Relaxed point defects in NaCuTe (P63/mmc)

Each is one defect in a periodic cell, named by the atoms that it adds and removes. Nearby atoms may have rearranged, and its site needn't be the most stable one. Unless it was free, the lattice is the bulk crystal's, which may come from another functional.

One interstitial Te atom (Cu16Na16Te17, charge -2), loosely relaxed in r2SCAN+rVV10:
49
Lattice="-6.5611 -3.7881 -8.4203 -6.5611 -3.7881 8.4203 -10.9352 3.7881 0" pbc="T T T"
Te -13.146 -2.492 -6.427
Te -8.652 -2.537 -6.381
Cu -10.877 -1.304 -6.375
Cu -15.267 -0.875 -6.375
Te -15.304 1.226 -4.75
Na -10.928 -3.823 -4.357
Na -15.333 -3.626 -4.315
Na -8.563 -0.281 -4.24
Na -17.711 -0.162 -4.224
Na -12.851 -0.193 -4.211
Te -13.194 -5.016 -2.536
Te -8.731 -5.036 -2.357
Cu -10.996 -6.329 -2.15
Cu -13.121 -2.529 -2.162
Cu -15.336 1.208 -2.214
Cu -10.886 1.299 -2.225
Cu -17.488 -2.516 -2.136
Cu -8.705 -2.528 -2.094
Te -10.912 -1.249 -2.147
Te -13.099 2.507 -1.953
Te -15.305 -1.34 -1.808
Te -6.581 -1.221 -1.796
Na -19.375 -3.908 -0.109
Na -11.015 -3.513 -0.139
Na -0.257 -0.133 -0.092
Na -15.185 -3.841 0.031
Na -17.546 -0.112 0.026
Na -4.335 -0.034 0.03
Na -8.783 0.125 -0.041
Na -13.188 -0.035 0.076
Te -21.883 -2.579 0.38
Cu -12.724 -5.235 2.036
Te -8.818 -2.609 1.98
Cu -20.024 -1.511 2.042
Cu -6.617 -1.283 1.982
Te -10.874 1.319 2.011
Te -17.552 -2.55 2.084
Te -13.106 -2.595 2.119
Cu -10.949 -1.225 2.067
Te -15.347 1.191 2.086
Cu -13.169 2.481 2.066
Cu -15.335 -1.347 2.864
Na -6.86 -3.809 4.097
Na -12.959 0.083 4.091
Na -10.911 -3.507 4.227
Te -15.298 -1.277 5.659
Cu -13.155 -2.513 6.227
Cu -8.74 -2.541 6.289
Te -10.925 -1.263 6.269

One interstitial Te atom (Cu16Na16Te17, charge -1, atomic moments summing to 0.6 μB), relaxed in r2SCAN+rVV10:
49
Lattice="-6.5611 -3.7881 -8.4203 -6.5611 -3.7881 8.4203 -10.9352 3.7881 0" pbc="T T T"
Te -13.14 -2.5 -6.422
Te -8.653 -2.537 -6.397
Cu -10.874 -1.299 -6.375
Cu -15.272 -0.933 -6.392
Te -15.302 1.215 -4.831
Na -10.922 -3.822 -4.345
Na -15.32 -3.675 -4.31
Na -8.603 -0.268 -4.242
Na -17.749 -0.157 -4.207
Na -12.834 -0.206 -4.225
Te -13.179 -5.033 -2.431
Te -19.678 -1.265 -2.296
Cu -13.115 -2.53 -2.159
Cu -15.339 1.224 -2.223
Cu -10.904 1.291 -2.238
Cu -21.913 -2.558 -2.137
Cu -17.492 -2.523 -2.132
Cu -8.721 -2.538 -2.081
Te -10.915 -1.252 -2.145
Te -13.118 2.504 -1.994
Te -15.31 -1.326 -1.91
Te -6.581 -1.238 -1.867
Na -19.371 -3.921 -0.102
Na -11.011 -3.476 -0.108
Na -0.258 -0.14 -0.114
Na -8.767 0.114 -0.06
Na -15.211 -3.806 0.024
Na -17.518 -0.101 0.023
Na -4.351 -0.031 0.023
Na -13.188 -0.046 0.062
Te -21.877 -2.549 0.464
Te -8.803 -2.602 1.994
Cu -19.969 -1.475 2.048
Cu -6.606 -1.287 1.999
Te -10.871 1.317 2.015
Cu -12.785 -5.212 2.05
Te -13.114 -2.586 2.128
Te -17.542 -2.542 2.081
Cu -10.945 -1.227 2.065
Te -15.337 1.196 2.086
Cu -13.16 2.483 2.058
Cu -15.337 -1.33 2.846
Na -6.834 -3.79 4.107
Na -12.959 0.079 4.098
Na -10.914 -3.497 4.22
Te -15.305 -1.282 5.703
Cu -13.149 -2.518 6.217
Cu -8.746 -2.543 6.287
Te -10.924 -1.265 6.273

Te in place of one Na atom (Cu16Na15Te17, charge -1), relaxed in r2SCAN+rVV10:
48
Lattice="-6.5611 -3.7881 -8.4203 -6.5611 -3.7881 8.4203 -10.9352 3.7881 0" pbc="T T T"
Te -13.11 -2.528 -6.402
Cu -15.31 -1.262 -6.281
Cu -10.917 -1.252 -6.33
Te -8.769 -2.472 -5.901
Na -13.066 -0.294 -4.281
Na -10.971 -3.801 -4.163
Na -15.22 -3.864 -4.146
Na -17.445 0.006 -4.15
Cu -15.271 1.28 -2.39
Te -13.085 -5.017 -2.151
Cu -8.73 -2.478 -2.195
Cu -21.834 -2.506 -2.074
Cu -13.072 -2.508 -2.092
Te -19.643 -1.242 -2.075
Te -10.919 -1.171 -2.077
Cu -17.443 -2.54 -2.043
Te -15.259 -1.233 -2.029
Te -6.513 -1.244 -2.037
Cu -11.05 1.398 -2.012
Te -12.167 3.029 -0.356
Na -15.24 -3.936 0.044
Na -19.735 -3.756 -0.004
Na -10.89 -3.822 -0.013
Na -6.553 -3.753 -0.007
Na -13.105 0.05 0.015
Na -4.312 -0.034 0.042
Na -8.834 0.108 0.018
Te -17.496 -2.519 1.958
Te -13.117 -2.515 2.007
Te -8.727 -2.508 2.045
Cu -2.132 -1.23 2.004
Te -10.939 -6.312 2.098
Cu -15.315 -1.263 2.051
Cu -10.927 -1.255 2.096
Cu -6.547 -1.263 2.07
Te -15.28 1.269 2.149
Cu -13.135 -5.063 2.154
Cu -19.688 -1.268 2.505
Te -10.88 1.227 2.464
Na -11.18 -3.58 4.146
Na -15.356 -3.654 4.236
Na -17.272 0.12 4.162
Na -13.121 -0.015 4.275
Te -8.808 -5.059 5.262
Cu -13.089 -2.5 6.336
Te -15.259 -1.252 6.255
Cu -8.67 -2.702 6.445
Te -10.856 -1.304 6.43

Te in place of one Na atom (Cu16Na15Te17, charge -3), loosely relaxed in r2SCAN+rVV10:
48
Lattice="-6.5611 -3.7881 -8.4203 -6.5611 -3.7881 8.4203 -10.9352 3.7881 0" pbc="T T T"
Te -13.009 -2.513 -6.492
Cu -15.227 -1.294 -6.332
Cu -10.845 -1.257 -6.112
Te -8.734 -2.419 -5.339
Na -10.81 -4.009 -4.221
Na -13.036 -0.154 -4.199
Na -17.388 -0.221 -4.124
Te -13.237 -5.006 -3.13
Cu -8.776 -2.566 -2.664
Te -13.14 2.421 -2.416
Cu -13.156 -2.615 -2.299
Cu -15.316 1.19 -2.293
Cu -10.954 1.172 -2.095
Te -15.361 -1.353 -1.989
Te -6.561 -1.308 -2.036
Te -8.946 -5.133 -1.942
Cu -17.631 -2.533 -1.916
Te -10.991 -1.363 -1.926
Cu -11.5 -6.396 -1.757
Na -4.2 0.004 -0.087
Na -13.083 0.108 -0.066
Te -13.607 -6.663 -0.015
Na -15.202 -3.955 0.013
Na -6.599 -3.682 -0.01
Na -8.7 -0.04 -0.017
Na -11.057 -3.975 0.106
Na -19.83 -3.762 0.062
Cu -1.784 -0.805 1.694
Te -4.205 -2.395 1.934
Cu -15.232 -1.153 1.949
Cu -13.154 -5.12 1.973
Te -8.704 -2.552 1.994
Te -17.403 -2.51 1.988
Cu -10.907 -1.303 2.044
Te -13.102 -2.54 2.148
Te -10.873 1.229 2.085
Cu -19.624 -1.287 2.311
Te -21.773 -2.567 2.467
Cu -6.52 -1.251 2.626
Na -17.37 -0.208 4.119
Na -10.947 -3.734 4.226
Na -13.161 0.081 4.211
Na -9.044 0.061 4.161
Na -15.262 -3.521 4.255
Cu -13.113 -2.557 6.298
Te -15.321 -1.325 6.293
Te -10.936 -1.285 6.349
Cu -8.664 -2.535 6.458

Te in place of one Na atom (Cu16Na15Te17, charge -2, atomic moments summing to 0.7 μB), relaxed in r2SCAN+rVV10:
48
Lattice="-6.5611 -3.7881 -8.4203 -6.5611 -3.7881 8.4203 -10.9352 3.7881 0" pbc="T T T"
Te -13.12 -2.536 -6.425
Cu -15.34 -1.284 -6.295
Cu -10.928 -1.251 -6.314
Te -8.795 -2.454 -5.769
Na -13.101 -0.285 -4.317
Na -17.393 0.034 -4.165
Na -11.006 -3.81 -4.148
Cu -15.242 1.298 -2.386
Cu -8.736 -2.46 -2.274
Te -13.085 -5.012 -2.166
Cu -10.891 -6.287 -2.059
Te -8.696 -5.02 -2.082
Cu -17.433 -2.55 -2.066
Cu -13.061 -2.498 -2.097
Te -10.925 -1.135 -2.081
Te -15.251 -1.224 -2.014
Te -6.503 -1.243 -2.03
Cu -11.125 1.465 -1.944
Te -12.05 3.136 -0.206
Na -19.72 -3.762 -0.025
Na -10.887 -3.806 -0.044
Na -6.552 -3.758 -0.022
Na -13.068 0.142 0.036
Na -8.885 0.129 0.021
Na -15.244 -3.985 0.052
Na -4.226 -0.048 0.052
Te -10.987 -6.341 1.935
Te -17.501 -2.518 1.931
Te -13.122 -2.522 1.989
Te -8.723 -2.53 1.961
Cu -15.32 -1.26 2.032
Cu -6.543 -1.274 2.037
Cu -13.166 -5.077 2.136
Cu -10.913 -1.28 2.103
Cu -13.022 2.56 2.068
Te -15.267 1.275 2.158
Cu -8.808 -5.085 2.515
Te -10.864 1.17 2.624
Na -11.181 -3.603 4.135
Na -17.292 0.117 4.148
Na -15.388 -3.605 4.239
Na -8.641 -0.147 4.275
Na -13.139 -0.034 4.294
Te -8.815 -5.07 5.163
Te -15.267 -1.247 6.24
Cu -13.094 -2.497 6.341
Te -10.846 -1.322 6.45
Cu -8.66 -2.78 6.477

Na in place of one Te atom (Cu16Na17Te15, charge +1), relaxed in r2SCAN+rVV10:
48
Lattice="-6.5611 -3.7881 -8.4203 -6.5611 -3.7881 8.4203 -10.9352 3.7881 0" pbc="T T T"
Te -8.75 -2.571 -6.283
Te -13.057 -2.539 -6.257
Cu -15.289 -1.472 -6.304
Cu -10.886 -1.259 -6.255
Na -15.286 -3.812 -4.174
Na -17.51 -0.021 -4.211
Na -13.137 0.009 -4.249
Na -10.935 -3.864 -4.135
Te -15.318 -1.273 -2.162
Te -6.569 -1.263 -2.157
Te -10.94 -1.244 -2.179
Cu -15.326 1.251 -2.209
Te -13.142 2.512 -2.217
Cu -17.499 -2.534 -2.128
Cu -13.119 -2.524 -2.134
Cu -8.753 -2.523 -2.134
Cu -10.935 1.276 -2.135
Te -13.122 -5.06 -1.978
Te -8.753 -5.053 -2.018
Cu -10.932 -6.31 -1.882
Na -10.912 -3.527 -0.064
Na -0.252 -0.139 -0.072
Na -13.145 0.023 -0.071
Na -4.374 -0.021 -0.054
Na -19.454 -3.91 -0.038
Na -15.335 -3.779 -0.035
Na -6.533 -3.773 -0.038
Na -8.737 -0.031 -0.031
Na -10.972 -6.322 1.545
Cu -13.303 -4.924 2.142
Te -17.469 -2.537 2.111
Te -13.1 -2.461 2.059
Te -8.743 -2.5 2.12
Te -4.383 -2.529 2.094
Cu -6.55 -1.27 2.119
Cu -19.546 -1.185 2.138
Cu -15.309 -1.248 2.082
Cu -10.906 -1.222 2.137
Te -10.97 1.283 2.097
Cu -13.157 2.503 2.137
Na -10.951 -3.793 4.158
Na -15.314 -3.738 4.24
Na -17.426 0.037 4.264
Na -13.178 0.026 4.266
Te -10.93 -1.279 6.242
Cu -13.125 -2.528 6.292
Cu -8.741 -2.536 6.283
Te -15.308 -1.257 6.436

Na in place of one Te atom (Cu16Na17Te15, charge +3), relaxed in r2SCAN+rVV10:
48
Lattice="-6.5611 -3.7881 -8.4203 -6.5611 -3.7881 8.4203 -10.9352 3.7881 0" pbc="T T T"
Cu -15.25 -1.723 -6.386
Te -12.986 -2.559 -6.302
Te -8.69 -2.627 -6.293
Cu -10.815 -1.328 -6.226
Na -13.024 -0.117 -4.191
Na -15.248 -3.819 -4.112
Na -17.688 -0.123 -4.068
Na -10.917 -3.912 -4.046
Te -2.218 -1.278 -2.409
Cu -4.394 -2.531 -2.334
Te -15.318 -1.264 -2.226
Te -6.571 -1.266 -2.241
Te -10.931 -1.241 -2.206
Cu -10.941 1.287 -2.163
Cu -17.502 -2.524 -2.082
Cu -13.12 -2.526 -2.115
Cu -8.751 -2.541 -2.098
Te -13.113 -5.061 -1.853
Cu -21.874 -2.536 -1.779
Te -19.705 -1.28 -1.804
Na -0.403 -0.226 -0.177
Na -13.16 0.062 -0.156
Na -19.336 -4.018 -0.069
Na -15.388 -3.75 -0.101
Na -6.437 -3.708 -0.106
Na -10.948 -3.376 -0.08
Na -8.751 -0.116 -0.103
Na -4.353 -0.058 -0.146
Na -10.996 -6.335 1.351
Cu -13.495 -4.766 2.109
Te -17.454 -2.624 2.113
Te -4.41 -2.546 2.11
Te -13.085 -2.386 2.094
Te -8.812 -2.442 2.132
Cu -15.343 -1.265 2.082
Cu -6.58 -1.289 2.1
Cu -19.277 -1.029 2.106
Te -10.994 1.362 2.121
Cu -13.215 2.471 2.134
Cu -10.931 -1.126 2.168
Na -11 -3.634 4.223
Na -15.326 -3.694 4.313
Na -17.337 0.084 4.347
Na -13.217 0.059 4.369
Cu -8.728 -2.535 6.244
Te -10.917 -1.271 6.221
Cu -13.123 -2.525 6.308
Te -15.312 -1.262 6.584

Na in place of one Te atom (Cu16Na17Te15, charge -1), relaxed in r2SCAN+rVV10:
48
Lattice="-6.5611 -3.7881 -8.4203 -6.5611 -3.7881 8.4203 -10.9352 3.7881 0" pbc="T T T"
Cu -15.233 -1.063 -7.888
Te -13.194 -2.427 -6.508
Cu -10.866 -1.349 -6.296
Te -8.573 -2.475 -6.144
Cu -6.355 -1.285 -4.821
Na -15.28 -3.666 -4.262
Na -13.072 -0.109 -4.267
Na -10.951 -3.831 -4.231
Na -17.692 -0.32 -4.15
Na -8.899 -0.019 -4.095
Cu -4.547 -2.333 -3.451
Te -2.327 -1.295 -2.184
Te -15.327 -1.132 -2.202
Cu -11.036 1.238 -2.169
Cu -13.24 -2.588 -2.118
Cu -8.813 -2.608 -2.082
Cu -17.474 -2.472 -2.122
Te -19.79 -1.371 -2.067
Te -11.026 -1.32 -2.11
Te -6.625 -1.307 -2.082
Te -13.027 -5.123 -2.043
Cu -21.84 -2.793 -0.861
Na -8.807 -0.137 -0.154
Na -17.479 -0.026 -0.055
Na -0.382 -0.019 -0.102
Na -15.192 -3.812 0.02
Na -19.29 -3.675 0.019
Na -10.974 -3.714 0.039
Na -13.172 0.012 -0.011
Na -4.375 -0.021 -0.027
Te -10.804 1.376 1.886
Te -8.741 -2.475 2.032
Cu -6.531 -1.182 2.004
Na -22.063 -2.643 2.064
Cu -10.981 -1.167 2.053
Te -15.293 1.27 2.088
Cu -13.089 2.539 2.087
Te -13.077 -2.643 2.245
Te -17.458 -2.544 2.18
Cu -15.23 -1.278 2.22
Cu -8.616 -4.961 2.278
Na -10.686 -3.444 4.195
Na -13.126 0.005 4.204
Na -6.524 -3.725 4.269
Te -15.369 -1.328 6.207
Cu -13.134 -2.544 6.303
Cu -8.699 -2.523 6.304
Te -10.913 -1.24 6.321

Na in place of one Te atom (Cu16Na17Te15, charge -3), relaxed in r2SCAN+rVV10:
48
Lattice="-6.5611 -3.7881 -8.4203 -6.5611 -3.7881 8.4203 -10.9352 3.7881 0" pbc="T T T"
Te -8.66 -2.451 -6.292
Cu -10.935 -1.283 -6.32
Te -13.21 -2.511 -6.107
Cu -15.07 -1.001 -4.822
Na -10.954 -3.805 -4.28
Na -17.755 -0.164 -4.193
Na -12.754 0.222 -4.22
Cu -4.569 -2.575 -3.944
Te -8.758 -5.024 -2.252
Te -12.998 -5.141 -2.12
Cu -13.163 -2.605 -2.131
Cu -8.733 -2.479 -2.065
Te -10.97 -1.255 -2.075
Te -6.521 -1.268 -2.108
Te -2.287 -1.298 -2.109
Te -15.33 -1.339 -2.001
Cu -10.938 1.327 -2.036
Cu -17.525 -2.556 -1.942
Cu -21.648 -2.437 -0.892
Na -6.401 -3.675 -0.145
Na -0.149 -0.052 -0.052
Na -19.623 -4.26 0.041
Na -15.224 -3.808 0.036
Na -13.179 0 0.019
Na -4.433 -0.027 0.016
Na -8.694 0.058 0.007
Na -11.267 -3.591 0.103
Cu -19.878 -1.477 0.522
Cu -6.626 -1.243 1.837
Na -21.888 -2.695 1.867
Te -8.79 -2.662 1.913
Te -17.635 -2.472 1.888
Cu -15.359 -1.288 2.049
Te -4.388 -2.522 2.062
Cu -10.911 -1.174 2.095
Cu -2.171 -1.248 2.134
Te -10.797 1.382 2.129
Te -13.137 -2.491 2.281
Cu -12.863 -5.081 3.285
Na -6.625 -3.797 4.135
Na -15.415 -3.722 4.249
Na -10.689 -3.572 4.176
Na -13.111 0.038 4.181
Na -8.73 -0.147 4.262
Cu -13.195 -2.549 6.259
Te -10.945 -1.305 6.321
Te -15.323 -1.152 6.285
Cu -8.688 -2.542 6.38

Na in place of one Te atom (Cu16Na17Te15, charge -2, atomic moments summing to 0.4 μB), relaxed in r2SCAN+rVV10:
48
Lattice="-6.5611 -3.7881 -8.4203 -6.5611 -3.7881 8.4203 -10.9352 3.7881 0" pbc="T T T"
Te -8.635 -2.445 -6.271
Cu -10.908 -1.266 -6.289
Te -13.187 -2.496 -6.07
Cu -15.227 -1.097 -4.878
Na -6.932 -3.999 -4.204
Na -10.917 -3.813 -4.239
Na -12.814 0.21 -4.245
Cu -4.665 -2.661 -3.751
Te -8.744 -5.034 -2.18
Cu -13.153 -2.58 -2.197
Te -15.313 -1.262 -2.156
Te -6.544 -1.251 -2.188
Te -13 -5.122 -2.091
Cu -8.749 -2.482 -2.09
Te -2.282 -1.302 -2.117
Te -10.961 -1.223 -2.097
Cu -10.929 1.345 -2.059
Cu -17.485 -2.538 -2.039
Cu -21.663 -2.439 -0.868
Na -6.397 -3.659 -0.184
Na -0.149 -0.072 -0.051
Na -19.62 -4.248 0.045
Na -15.215 -3.807 0.005
Na -11.22 -3.546 0.034
Na -13.135 0.009 0.009
Na -4.412 -0.005 0.013
Na -8.699 0.075 0.004
Cu -19.867 -1.462 0.567
Te -8.76 -2.655 1.888
Na -21.932 -2.639 1.929
Te -17.611 -2.469 1.87
Te -4.367 -2.52 2.037
Cu -15.324 -1.303 2.032
Cu -6.609 -1.246 1.99
Cu -10.901 -1.199 2.112
Cu -2.163 -1.247 2.118
Te -10.793 1.365 2.148
Te -13.107 -2.56 2.264
Cu -12.947 -5.103 3.409
Na -6.61 -3.809 4.145
Na -15.454 -3.659 4.245
Na -10.652 -3.612 4.163
Na -13.119 0.034 4.176
Na -8.719 -0.215 4.252
Cu -13.178 -2.52 6.23
Te -10.92 -1.294 6.322
Te -15.315 -1.138 6.308
Cu -8.674 -2.547 6.372

Cu in place of one Te atom (Cu17Na16Te15, charge -3), relaxed in r2SCAN+rVV10:
48
Lattice="-6.5611 -3.7881 -8.4203 -6.5611 -3.7881 8.4203 -10.9352 3.7881 0" pbc="T T T"
Cu -15.134 -1.042 -6.613
Te -13.051 -2.596 -6.359
Te -8.616 -2.472 -6.267
Cu -10.858 -1.275 -6.277
Na -17.005 0.283 -4.565
Na -13.396 -0.006 -4.38
Na -10.936 -3.849 -4.229
Te -13.11 -5.095 -2.235
Cu -4.379 -2.518 -2.184
Te -10.975 -1.281 -2.156
Cu -10.931 1.25 -2.154
Cu -13.171 -2.568 -2.143
Cu -8.775 -2.59 -2.141
Cu -17.561 -2.508 -2.129
Te -19.805 -1.334 -2.1
Te -6.605 -1.284 -2.083
Te -15.349 -1.269 -2.049
Te -2.193 -1.259 -2.004
Cu -10.986 -6.333 -0.841
Na -15.254 -3.832 -0.02
Na -6.674 -3.835 -0.023
Na -13.09 0.014 0.032
Na -4.345 0.02 0.031
Na -8.761 0.062 -0.022
Na -19.59 -3.826 0.078
Na -10.913 -3.682 0.075
Na -0.079 -0.046 0.069
Cu -10.948 -6.317 1.592
Cu -12.851 -5.021 1.768
Te -8.764 -2.608 2.11
Te -17.56 -2.514 2.091
Te -4.349 -2.511 2.08
Te -13.151 -2.437 2.061
Cu -15.358 -1.257 2.107
Cu -6.582 -1.311 2.091
Cu -10.903 -1.205 2.14
Te -10.815 1.339 2.144
Cu -13.071 2.545 2.14
Cu -19.96 -1.446 2.396
Na -11.079 -4.036 4.015
Na -15.277 -3.753 4.163
Na -17.516 -0.025 4.197
Na -13.174 0.032 4.192
Na -8.712 0.019 4.168
Te -15.356 -1.219 6.203
Cu -13.189 -2.529 6.282
Cu -8.759 -2.506 6.259
Te -10.974 -1.281 6.262

Cu in place of one Te atom (Cu17Na16Te15, charge -2, atomic moments summing to 0.5 μB), relaxed in r2SCAN+rVV10:
48
Lattice="-6.5611 -3.7881 -8.4203 -6.5611 -3.7881 8.4203 -10.9352 3.7881 0" pbc="T T T"
Na -6.819 -3.684 -8.348
Cu -15.212 -0.908 -7.309
Te -13.208 -2.454 -6.42
Te -8.745 -2.477 -6.198
Cu -10.959 -1.267 -6.223
Na -6.299 -3.622 -4.41
Na -13.423 0.074 -4.446
Na -10.982 -3.849 -4.204
Cu -17.549 -2.511 -2.173
Te -10.982 -1.315 -2.157
Cu -10.937 1.218 -2.179
Te -13.049 -5.144 -2.088
Cu -13.161 -2.611 -2.107
Cu -8.785 -2.631 -2.069
Te -15.331 -1.29 -2.131
Te -6.599 -1.32 -2.055
Cu -15.316 1.246 -2.118
Te -13.132 2.509 -2.066
Te -19.817 -1.383 -2.04
Cu -21.736 -2.92 -0.63
Na -8.792 -0.017 -0.107
Na -19.266 -3.789 0.04
Na -15.241 -3.822 0.021
Na -17.579 -0.076 -0.019
Na -13.076 0.012 0.018
Na -4.382 0.069 0.014
Na -10.999 -3.806 0.11
Cu -10.973 -6.205 1.761
Cu -6.593 -1.204 2.005
Te -10.804 1.411 2.045
Te -8.752 -2.549 2.065
Te -4.383 -2.463 2.061
Te -13.1 -2.441 2.11
Cu -10.889 -1.145 2.102
Cu -13.088 2.54 2.129
Cu -12.971 -5.049 2.167
Te -17.478 -2.492 2.159
Cu -19.823 -1.365 2.201
Cu -15.298 -1.213 2.151
Na -10.941 -4.038 4.061
Na -15.274 -3.792 4.213
Na -6.563 -3.761 4.197
Na -8.688 0 4.168
Na -13.169 0.064 4.188
Cu -13.15 -2.563 6.241
Te -15.335 -1.28 6.16
Te -10.941 -1.295 6.196
Cu -8.728 -2.515 6.274

Cu in place of one Te atom (Cu17Na16Te15, charge -4, atomic moments summing to 0.5 μB), loosely relaxed in r2SCAN+rVV10:
48
Lattice="-6.5611 -3.7881 -8.4203 -6.5611 -3.7881 8.4203 -10.9352 3.7881 0" pbc="T T T"
Na -17.554 -0.059 -8.259
Cu -15.252 -1.054 -6.536
Te -13.105 -2.536 -6.364
Te -8.703 -2.489 -6.262
Cu -10.912 -1.261 -6.283
Na -17.116 0.214 -4.533
Na -13.478 0.158 -4.505
Na -10.965 -3.825 -4.254
Na -15.252 -3.725 -4.24
Cu -4.379 -2.521 -2.295
Te -13.083 -5.096 -2.207
Te -8.83 -5.099 -2.217
Cu -8.757 -2.573 -2.178
Cu -17.536 -2.5 -2.175
Cu -10.924 1.259 -2.154
Cu -13.159 -2.57 -2.136
Te -10.966 -1.275 -2.145
Te -6.596 -1.266 -2.051
Te -15.328 -1.267 -1.994
Te -2.192 -1.255 -1.986
Cu -10.977 -6.29 -0.737
Na -15.236 -3.862 -0.007
Na -6.704 -3.842 -0.032
Na -4.356 0.03 0.047
Na -8.777 0.076 0.003
Na -19.615 -3.785 0.119
Na -10.879 -3.69 0.129
Na -13.092 -0.016 0.06
Cu -21.848 -2.534 1.684
Cu -12.881 -5.127 1.825
Cu -8.917 -5.144 2.016
Te -17.488 -2.503 2.097
Te -13.132 -2.54 2.081
Te -8.714 -2.525 2.143
Cu -15.287 -1.272 2.106
Cu -6.539 -1.245 2.085
Te -15.3 1.258 2.069
Cu -10.935 -1.268 2.165
Te -10.889 1.254 2.168
Cu -13.103 2.532 2.183
Na -10.971 -4.187 3.9
Na -15.262 -3.756 4.18
Na -17.512 -0.028 4.184
Na -13.187 -0.016 4.179
Te -15.355 -1.193 6.244
Cu -13.189 -2.514 6.296
Cu -8.745 -2.5 6.254
Te -10.966 -1.275 6.272

One interstitial Cu atom (Cu33Na32Te32, charge +1), relaxed in r2SCAN+rVV10:
97
Lattice="10.9352 3.7881 -8.4203 -2.187 11.3642 -8.4203 10.9352 3.7881 8.4203" pbc="T T T"
Cu 6.541 13.877 -14.647
Na 8.722 15.105 -12.599
Cu 4.398 12.614 -10.615
Cu 15.262 16.392 -10.569
Cu 10.927 8.828 -10.54
Te 8.757 10.096 -10.517
Cu 8.747 12.62 -10.522
Cu 13.115 12.607 -10.52
Te 6.569 13.886 -10.53
Te 10.937 13.88 -10.516
Cu -0.003 11.639 -8.498
Na 4.401 7.563 -8.421
Na 8.724 7.578 -8.417
Na 2.711 11.316 -8.399
Na 10.947 11.349 -8.426
Na 6.592 11.371 -8.418
Na 15.299 11.364 -8.426
Na 13.135 15.141 -8.423
Na 17.461 15.148 -8.426
Cu 0.008 10.086 -6.506
Cu 6.546 6.316 -6.309
Cu 10.905 6.311 -6.307
Te 2.201 8.842 -6.346
Te 6.571 8.836 -6.323
Te 10.936 8.83 -6.336
Te 15.311 8.838 -6.35
Cu 8.759 10.096 -6.32
Cu 13.127 10.096 -6.335
Te 8.767 12.62 -6.293
Te 13.123 12.621 -6.288
Te 17.499 12.626 -6.337
Cu 6.6 13.899 -6.288
Cu 10.949 13.889 -6.321
Cu 15.317 13.88 -6.314
Te 15.299 16.408 -6.309
Te 19.673 16.421 -6.346
Te 8.719 5.049 -6.243
Te 13.123 5.074 -6.244
Cu 4.405 10.09 -6.224
Te 4.413 12.632 -6.223
Na 13.151 15.16 -4.253
Na 2.198 3.83 -4.235
Na 6.532 3.806 -4.202
Na 4.384 7.549 -4.198
Na -0.002 7.59 -4.221
Na 8.725 7.599 -4.2
Na 17.46 7.624 -4.226
Na 13.117 7.685 -4.186
Na 2.196 11.295 -4.179
Na 6.596 11.316 -4.206
Na 10.943 11.299 -4.239
Na 15.325 11.334 -4.233
Na 19.672 11.389 -4.229
Na 17.533 15.131 -4.225
Cu 19.649 8.825 -2.198
Te 6.519 13.865 -2.22
Te 15.34 13.869 -2.204
Te 4.398 2.507 -2.088
Cu 4.376 5.043 -2.098
Cu 13.11 5.042 -2.114
Cu 8.74 5.052 -2.115
Te 2.187 6.295 -2.127
Te 6.562 6.313 -2.084
Te 10.934 6.31 -2.149
Te 15.287 6.318 -2.139
Cu 6.56 8.836 -2.094
Cu 10.931 8.835 -2.102
Cu 15.292 8.846 -2.102
Te 4.371 10.082 -2.106
Te 8.753 10.104 -2.1
Te 13.114 10.116 -2.095
Te 17.488 10.093 -2.095
Cu 8.718 12.628 -2.112
Cu 13.133 12.638 -2.096
Cu 17.518 12.61 -2.117
Te 10.932 13.905 -2.071
Na 2.187 3.818 -0.021
Na 6.599 3.785 0.006
Na 10.926 3.789 0.001
Na 21.351 7.488 -0.002
Na 8.765 7.56 -0.004
Na 13.107 7.566 -0.002
Na 17.469 7.561 -0.017
Na 10.927 11.292 0.005
Cu 4.418 2.528 2.119
Te 8.75 5.059 2.101
Te 13.123 5.052 2.141
Cu 6.569 6.315 2.084
Cu 10.942 6.318 2.096
Cu 15.312 6.315 2.099
Te 10.934 8.842 2.113
Te 15.303 8.838 2.085
Cu 8.752 10.1 2.082
Cu 13.127 10.102 2.09
Na 10.911 3.81 4.166
Cu 13.115 5.128 6.155
Te 10.906 6.299 6.333
